Relaxed point defects in Cu3In2GaSe6 (C2)

Each is one defect in a periodic cell, named by the atoms that it adds and removes. Nearby atoms may have rearranged, and its site needn't be the most stable one. Unless it was free, the lattice is the bulk crystal's, which may come from another functional.

Ir in place of one Cu atom (Cu17Ga6In12IrSe36, charge +2, atomic moments summing to 1.6 μB), loosely relaxed in r2SCAN:
72
Lattice="0 11.4922 0 4.0352 0 -12.1763 -12.1607 5.7461 0.0171" pbc="T T T"
Se 2.136 1.486 -12.144
Se -1.916 7.23 -12.125
Se -5.952 12.973 -12.139
Se -0.034 4.216 -10.303
Cu 2.002 8.641 -10.276
Se -4.077 9.972 -10.278
Se -8.139 15.726 -10.281
Cu -2.065 2.883 -10.244
Cu -6.09 8.624 -10.224
Ga -6.094 14.391 -10.168
Ga 1.976 2.836 -10.122
Ga -2.039 8.611 -10.12
Se -8.1 9.966 -10.058
Se -4.056 4.24 -10.029
Se 0.009 9.961 -10.023
Se -5.966 7.206 -8.28
Se 2.102 7.24 -8.297
Se -1.907 12.962 -8.294
In -0.056 5.712 -8.175
Cu -4.037 5.77 -8.166
Cu -0.013 11.501 -8.17
Se 1.894 1.494 -8.089
In -8.114 5.742 -8.145
Se -2.156 7.267 -8.084
Ir -8.125 11.506 -8.134
In -4.019 11.464 -8.146
Se -6.18 13.019 -8.084
Se -4.174 4.346 -6.222
Se -8.252 10.059 -6.155
Se -0.135 10.093 -6.223
Cu 1.987 2.846 -6.078
In -2.028 2.868 -6.089
In -6.048 8.58 -6.073
Cu -2.052 8.63 -6.079
Cu -6.078 14.375 -6.064
Se 0.109 4.357 -5.958
In -10.136 14.402 -6.031
Se -3.951 10.106 -5.932
Se -7.985 15.853 -5.937
Se -10.005 7.244 -4.058
Se -1.922 7.249 -4.084
Se -5.963 13.002 -4.064
Cu -8.112 5.746 -3.962
In -4.059 5.733 -4.006
Cu -0.028 5.759 -4.005
Cu -4.067 11.513 -3.98
In -0.003 11.491 -4.02
Se -6.211 7.203 -3.876
In -8.11 11.522 -3.942
Se -10.274 12.95 -3.881
Se -2.15 12.951 -3.903
Se -8.126 4.224 -2.108
Se -0.026 4.222 -2.147
Ga -2.026 8.625 -2.064
Se -4.07 9.972 -2.129
Ga -10.138 8.624 -2.04
Ga -6.077 14.364 -2.028
Cu -2.023 2.866 -1.95
Se -4.04 4.216 -1.882
Cu -6.064 8.616 -1.923
Se -8.091 9.955 -1.861
Se 0.013 9.971 -1.892
Cu -10.13 14.371 -1.928
In 0.009 5.781 -0.058
Se -2.161 7.228 -0.055
Cu -4.06 5.733 -0.01
In -8.112 5.759 0.011
Se -10.276 7.242 -0.026
Cu -8.092 11.476 0.009
In -4.046 11.477 0.005
Cu -0.011 11.482 -0.022
Se -6.198 12.966 -0.026

Ir in place of one Cu atom (Cu17Ga6In12IrSe36, atomic moments summing to 1.6 μB), loosely relaxed in r2SCAN:
72
Lattice="0 11.4922 0 4.0352 0 -12.1763 -12.1607 5.7461 0.0171" pbc="T T T"
In 4.019 5.739 -12.173
Se -1.923 7.237 -12.12
Se -5.985 12.971 -12.093
Se -0.055 4.218 -10.291
Se -4.101 9.973 -10.27
Se -8.151 15.727 -10.274
Ga 1.924 2.791 -10.17
Cu -2.066 2.878 -10.224
Cu -6.099 8.59 -10.223
Cu 2.004 8.609 -10.22
Ga -2.06 8.62 -10.108
Se -8.174 9.848 -10.097
Ga -6.109 14.396 -10.107
Se -4.059 4.245 -10.037
Se -0.005 9.954 -10.028
Ir -7.854 11.531 -8.362
Se 2.216 7.148 -8.305
Se -5.967 7.194 -8.259
Se -1.918 12.947 -8.275
Cu -4.034 5.757 -8.165
In 0.006 5.752 -8.17
Cu -0.011 11.489 -8.165
Se 1.879 1.491 -8.098
In -8.124 5.75 -8.145
Se -2.152 7.258 -8.086
In -4.08 11.494 -8.139
Se -6.102 13.178 -7.964
Se -8.236 10.133 -6.304
Se -4.144 4.391 -6.183
Se -0.129 10.073 -6.217
In -2.025 2.879 -6.09
Cu -10.127 8.63 -6.085
In -6.108 8.624 -6.076
Cu -2.058 8.622 -6.082
In 2.022 8.593 -6.113
Se 0.114 4.357 -5.964
Se -3.962 10.099 -5.942
Cu -6.075 14.482 -5.926
Se -8.033 15.87 -5.93
Se -10.018 7.271 -4.072
Se -1.905 7.259 -4.071
Cu -8.139 5.758 -3.959
In -4.054 5.77 -3.98
Cu -0.007 5.76 -4.01
In -8.111 11.474 -4.037
Cu -4.061 11.506 -3.986
In 0.006 11.488 -4.024
Se -5.962 12.995 -4.036
Se -6.224 7.208 -3.882
Se -2.144 12.949 -3.906
Se -10.25 12.953 -3.88
Se -8.126 4.218 -2.108
Se -0.029 4.231 -2.139
Ga -2.018 8.622 -2.052
Se -4.078 9.949 -2.141
Cu -2.025 2.868 -1.953
Ga -10.147 8.63 -2.041
Ga -6.083 14.357 -2.013
Se -4.047 4.222 -1.873
Cu -6.097 8.615 -1.923
Se -8.109 9.976 -1.88
Se 0.022 9.967 -1.893
Cu -10.125 14.349 -1.908
Se -1.935 1.434 -0.005
Cu -4.055 5.738 0.005
In -8.109 5.754 0.008
Se -10.27 7.229 -0.041
Se -2.158 7.24 -0.039
In -4.076 11.444 -0.004
Cu -8.117 11.478 0.009
Cu -0.007 11.473 -0.015
Se -6.211 12.961 -0.013

Ir in place of one Cu atom (Cu17Ga6In12IrSe36, charge -2), relaxed in r2SCAN:
72
Lattice="0 11.4922 0 4.0352 0 -12.1763 -12.1607 5.7461 0.0171" pbc="T T T"
Se -1.827 7.211 -12.157
Se -5.852 13.12 -12.157
Cu 0.063 5.679 -12.14
In -7.956 11.82 -11.254
Se -4.05 9.861 -10.425
Se -8.173 15.808 -10.352
Cu -5.918 8.327 -10.293
Se -0.063 4.171 -10.244
Cu 1.99 8.637 -10.234
Ga -6.037 14.557 -10.176
Ga 1.909 2.732 -10.104
Cu -2.055 2.762 -10.13
Se -3.959 4.321 -10.068
Ga -2.016 8.59 -10.146
Se -8.084 9.454 -9.97
Se -0.013 9.972 -10.036
Ir -7.676 11.499 -8.612
Se 2.256 7.097 -8.36
In -5.029 11.161 -8.336
Se -2.327 12.738 -8.296
In -8.18 5.764 -8.172
Se -5.938 7.102 -8.198
Cu -0.277 11.52 -8.173
Se 1.732 1.397 -8.063
Cu -3.97 5.734 -8.13
In 0.041 5.721 -8.13
Se -2.103 7.259 -8.097
Se -6.338 13.522 -8.024
Se -8.173 10.164 -6.374
In -2.066 2.735 -6.225
Cu 2.035 2.945 -6.185
Se -4.127 4.367 -6.16
In 2.041 8.561 -6.173
Se -0.139 10.042 -6.234
Cu -2.092 8.628 -6.082
Se -4.007 10.114 -6.066
In -6.096 8.591 -6.038
Se 0.039 4.314 -5.93
Cu -6.126 14.574 -5.857
Se -8.111 15.951 -5.896
Se -1.887 7.24 -4.081
Se -10.049 7.363 -4.079
In -8.099 11.45 -4.087
Cu -4.001 11.489 -4.077
In 0.023 11.506 -4.073
Se -5.941 12.979 -4.07
In -4.027 5.754 -3.973
Cu -0.021 5.653 -3.874
Cu -8.206 5.834 -3.937
Se -6.211 7.182 -3.856
Se -10.258 12.91 -3.945
Se -2.107 12.988 -3.897
Se -8.07 4.213 -2.152
Se -4.013 9.945 -2.185
Cu -1.852 2.976 -1.965
Ga -1.969 8.571 -2.035
Ga -10.217 8.737 -2.034
Ga -6.028 14.343 -2.046
Cu -10.091 14.368 -2.03
Se -3.99 4.203 -1.88
Cu -6.045 8.641 -1.932
Se -8.081 9.982 -1.922
Se 0.044 9.964 -1.949
Se 0.05 4.426 -1.812
Se -10.235 7.141 -0.16
In -8.034 5.77 -0.052
Cu -0.057 11.504 -0.096
Se -1.957 1.474 -0.026
Se -2.092 7.207 -0.02
In -4.042 11.425 -0.038
Cu -8.08 11.509 -0.04
Se -6.157 12.968 -0.036

Ir in place of one Cu atom (Cu17Ga6In12IrSe36, charge -1, atomic moments summing to 0.8 μB), relaxed in r2SCAN:
72
Lattice="0 11.4922 0 4.0352 0 -12.1763 -12.1607 5.7461 0.0171" pbc="T T T"
Se -1.896 7.24 -12.147
In -8.055 11.79 -11.42
Cu -2.039 2.876 -10.259
Se -0.029 4.213 -10.269
Cu 1.951 8.68 -10.281
Se -4.11 9.971 -10.314
Se -8.139 15.744 -10.296
Cu -5.974 8.444 -10.221
Ga -6.025 14.47 -10.203
Ga 1.851 2.668 -10.108
Se -3.992 4.303 -10.06
Ga -2.073 8.611 -10.132
Se -8.178 9.446 -10.081
Se -0.057 9.987 -10.04
Ir -7.915 11.485 -8.759
Se 2.222 7.159 -8.405
Se -1.964 12.961 -8.281
In -8.141 5.756 -8.161
Se -5.923 7.123 -8.211
In -4.144 11.52 -8.19
Cu -3.98 5.723 -8.12
In 0.033 5.748 -8.139
Se -2.133 7.261 -8.096
Cu -0.11 11.441 -8.121
Se -6.222 13.149 -8.137
Se 1.796 1.402 -8.025
Se -8.207 10.204 -6.427
Se -4.17 4.326 -6.183
In 2.029 8.558 -6.171
Se -0.143 10.034 -6.183
In -2.015 2.872 -6.071
Cu -2.085 8.601 -6.077
Cu -10.096 8.702 -6.124
In -6.128 8.661 -6.114
Cu -6.13 14.403 -6.056
Se -3.964 10.124 -5.988
Se 0.103 4.379 -5.906
Se -8.048 15.868 -5.946
Se -1.911 7.228 -4.082
Se -10.043 7.357 -4.055
In -8.123 11.452 -4.098
Se -5.967 12.986 -4.089
Cu -8.185 5.812 -4.006
In -4.078 5.765 -4.005
Cu -4.028 11.538 -4.022
In 0.026 11.52 -4.038
Cu -0.017 5.696 -3.85
Se -6.238 7.224 -3.928
Se -10.262 12.935 -3.929
Se -2.116 12.995 -3.854
Se -8.089 4.244 -2.173
Se -4.067 9.942 -2.196
Ga -2.006 8.601 -2.065
Ga -6.062 14.356 -2.065
Cu -6.093 8.619 -1.957
Ga -10.229 8.733 -1.999
Cu -10.11 14.411 -2.034
Cu -1.915 2.97 -1.908
Se -4.033 4.224 -1.89
Se -8.104 9.985 -1.917
Se 0.018 9.979 -1.925
Se 0.007 4.417 -1.822
In -8.077 5.761 -0.052
Se -10.245 7.186 -0.084
Se -2.163 7.259 -0.057
In -4.091 11.416 -0.057
Se -6.195 12.971 -0.054
Se -1.979 1.413 -0.013
Cu -4.026 5.72 0.002
Cu -8.118 11.503 -0.038
Cu -0.029 11.485 -0.035
Se -9.93 13.096 -0.025

Ir in place of one Cu atom (Cu17Ga6In12IrSe36, charge +1, atomic moments summing to 2.4 μB), loosely relaxed in r2SCAN:
72
Lattice="0 11.4922 0 4.0352 0 -12.1763 -12.1607 5.7461 0.0171" pbc="T T T"
Se 2.074 1.523 -12.157
In 4.034 5.738 -12.175
Ir 4.012 11.475 -12.154
Se -1.92 7.238 -12.141
Se -5.968 12.961 -12.127
Se -0.041 4.227 -10.287
Se -4.091 9.96 -10.283
Cu -2.066 2.89 -10.228
Cu -6.116 8.63 -10.207
Cu 1.971 8.599 -10.233
Se -8.152 15.668 -10.213
Ga 2.001 2.897 -10.097
Ga -2.056 8.607 -10.122
Ga -6.061 14.323 -10.111
Se -4.065 4.235 -10.022
Se -8.116 9.984 -10.018
Se -0.017 9.97 -10.04
Se -5.965 7.206 -8.263
Se 2.148 7.206 -8.277
Se -1.921 12.949 -8.287
Cu -4.047 5.754 -8.154
In -0.009 5.754 -8.162
In -4.061 11.479 -8.153
Cu -0.011 11.495 -8.175
Se 1.881 1.501 -8.099
In -8.118 5.773 -8.1
Se -2.158 7.251 -8.096
Cu -8.096 11.499 -8.137
Se -6.206 12.99 -8.076
Se -4.174 4.344 -6.206
Se -8.232 10.093 -6.192
Se -0.127 10.088 -6.219
In -2.029 2.877 -6.102
Cu -10.139 8.616 -6.073
In -6.085 8.626 -6.073
Cu -2.033 8.61 -6.09
In -10.138 14.373 -6.07
Cu -6.076 14.355 -6.069
Se 0.112 4.349 -5.969
Se -3.942 10.091 -5.956
Se -7.988 15.836 -5.93
Se -1.908 7.248 -4.085
Se -10.004 7.252 -4.068
Se -5.963 12.991 -4.066
In -4.056 5.744 -4.013
Cu -0.022 5.75 -4.024
Cu -8.105 5.76 -3.987
In -8.114 11.498 -3.997
Cu -4.061 11.506 -4.015
In 0.001 11.519 -4.05
Se -6.197 7.209 -3.888
Se -10.272 12.954 -3.882
Se -2.151 12.957 -3.905
Se -8.116 4.225 -2.127
Se -0.02 4.237 -2.142
Ga -10.139 8.643 -2.068
Se -4.06 9.976 -2.148
Cu -2.026 2.902 -1.968
Ga -2.053 8.585 -2.05
Ga -6.076 14.356 -2.045
Se -4.046 4.225 -1.877
Cu -6.06 8.629 -1.941
Se 0.026 9.942 -1.919
Se -8.092 9.965 -1.873
Cu -10.097 14.346 -1.926
In -8.075 5.717 0.012
Cu -4.07 5.735 0.004
Se -2.158 7.218 -0.036
Se -10.234 7.253 -0.015
Cu -8.094 11.474 0.008
In -4.104 11.457 -0.007
Se -6.218 12.989 -0.026

Ir in place of one Cu atom (Cu17Ga6In12IrSe36, charge +3, atomic moments summing to 0.8 μB), relaxed in r2SCAN:
72
Lattice="0 11.4922 0 4.0352 0 -12.1763 -12.1607 5.7461 0.0171" pbc="T T T"
Se 2.129 1.487 -12.146
Se -1.922 7.234 -12.133
Se -5.953 12.974 -12.125
Se -0.054 4.221 -10.311
Cu 1.992 8.66 -10.291
Se -4.098 9.978 -10.284
Se -8.156 15.746 -10.291
Cu -2.075 2.879 -10.248
Cu -6.124 8.638 -10.214
Ga -6.118 14.413 -10.167
Ga 1.929 2.816 -10.121
Ga -2.051 8.612 -10.126
Se -4.066 4.236 -10.03
Se -8.149 9.968 -10.005
Se -0.01 9.969 -10.027
Se -5.958 7.198 -8.294
Se 2.135 7.246 -8.348
Se -1.931 12.966 -8.294
In -0.052 5.711 -8.184
Cu -4.027 5.764 -8.171
Cu -0.042 11.501 -8.171
Se 1.871 1.485 -8.08
In -8.12 5.751 -8.145
Se -2.151 7.269 -8.085
Ir -8.124 11.52 -8.139
In -4.036 11.462 -8.139
Se -6.228 13.034 -8.04
Se -4.164 4.36 -6.22
Se -8.203 10.047 -6.217
Se -0.137 10.088 -6.228
In -2.027 2.87 -6.086
Cu 2.008 2.869 -6.092
In -6.006 8.547 -6.073
Cu -2.057 8.631 -6.08
Se 0.118 4.365 -5.956
In -10.126 14.411 -6.037
Cu -6.072 14.402 -6.042
Se -3.945 10.111 -5.928
Se -7.984 15.868 -5.93
Se -9.998 7.272 -4.067
Se -1.919 7.254 -4.084
Se -5.951 13.004 -4.069
In -4.054 5.742 -3.997
Cu -8.121 5.757 -3.952
Cu -0.033 5.755 -3.999
In -8.1 11.53 -3.978
Cu -4.059 11.512 -3.976
In 0.003 11.504 -4.031
Se -6.212 7.202 -3.869
Se -10.273 12.943 -3.891
Se -2.148 12.957 -3.899
Se -8.133 4.228 -2.106
Se -0.033 4.233 -2.132
Ga -2.02 8.63 -2.067
Se -4.068 9.968 -2.135
Ga -10.137 8.647 -2.043
Ga -6.079 14.37 -2.032
Cu -2.021 2.871 -1.948
Se -4.041 4.218 -1.881
Cu -6.068 8.623 -1.922
Se -8.086 9.973 -1.884
Se 0.024 9.973 -1.902
Cu -10.126 14.362 -1.929
Se -2.167 7.234 -0.056
Cu -4.062 5.74 -0.016
In -8.12 5.769 0.012
In 0 5.79 -0.04
Se -10.289 7.264 -0.025
Cu -8.087 11.474 0.002
In -4.052 11.475 -0.007
Cu -0.011 11.489 -0.04
Se -6.201 12.969 -0.033

Ir in place of one Cu atom (Cu17Ga6In12IrSe36, charge +4), relaxed in r2SCAN:
72
Lattice="0 11.4922 0 4.0352 0 -12.1763 -12.1607 5.7461 0.0171" pbc="T T T"
In -4.077 5.694 -12.16
Se -1.949 7.22 -12.153
In -8.126 11.482 -12.153
Ir 3.958 11.463 -12.128
Se -5.949 12.939 -12.141
Se -0.03 4.223 -10.296
Se -4.097 9.939 -10.302
Se -8.11 15.655 -10.289
Cu -2.047 2.887 -10.22
Cu -6.116 8.617 -10.21
Cu 2.009 8.62 -10.237
Ga 2.037 2.926 -10.065
Ga -2.05 8.59 -10.127
Ga -5.999 14.264 -10.114
Se -4.045 4.223 -10.008
Se -8.087 9.997 -9.998
Se -0.004 9.962 -10.039
Se -5.954 7.2 -8.264
Se 2.181 7.232 -8.28
Se -1.912 12.93 -8.297
In 0.015 5.766 -8.177
In -4.052 11.458 -8.153
Cu -0.007 11.476 -8.174
Se 1.882 1.485 -8.102
In -8.105 5.773 -8.11
Cu -4.039 5.752 -8.143
Se -2.151 7.243 -8.093
Cu -8.087 11.504 -8.103
Se -6.197 12.981 -8.062
Se -4.174 4.34 -6.211
Se -8.247 10.086 -6.185
Se -0.134 10.094 -6.203
In -2.022 2.875 -6.118
Cu 2.016 2.856 -6.088
In -6.085 8.627 -6.064
Cu -2.024 8.604 -6.094
In -10.135 14.389 -6.061
Cu -6.07 14.361 -6.059
Se 0.125 4.35 -5.978
Se -3.934 10.078 -5.953
Se -7.976 15.839 -5.934
Cu -0.033 5.756 -4.054
Se -10.005 7.238 -4.063
Se -1.904 7.26 -4.079
Se -5.973 12.98 -4.07
In -4.054 5.74 -4.017
Cu -8.099 5.754 -3.987
In -8.129 11.495 -3.988
Cu -4.071 11.504 -4.032
In -0.009 11.524 -4.029
Se -6.2 7.202 -3.88
Se -10.292 12.961 -3.875
Se -2.165 12.958 -3.905
Se -0.046 4.259 -2.153
Se -4.073 9.975 -2.155
Se -8.131 4.22 -2.135
Ga -10.181 8.657 -2.089
Cu -2.038 2.917 -1.984
Ga -2.074 8.57 -2.026
Ga -6.081 14.342 -2.045
Se -4.059 4.223 -1.87
Cu -6.075 8.624 -1.937
Se -8.115 9.944 -1.863
Cu -10.108 14.339 -1.916
Se 0.055 9.949 -1.817
Se -1.888 1.558 -0.003
Cu -4.091 5.737 0.005
Se -10.375 7.215 0.004
Se -2.169 7.211 -0.015
Cu -8.064 11.461 0
In -4.077 11.452 -0.015
Se -6.201 12.983 -0.013
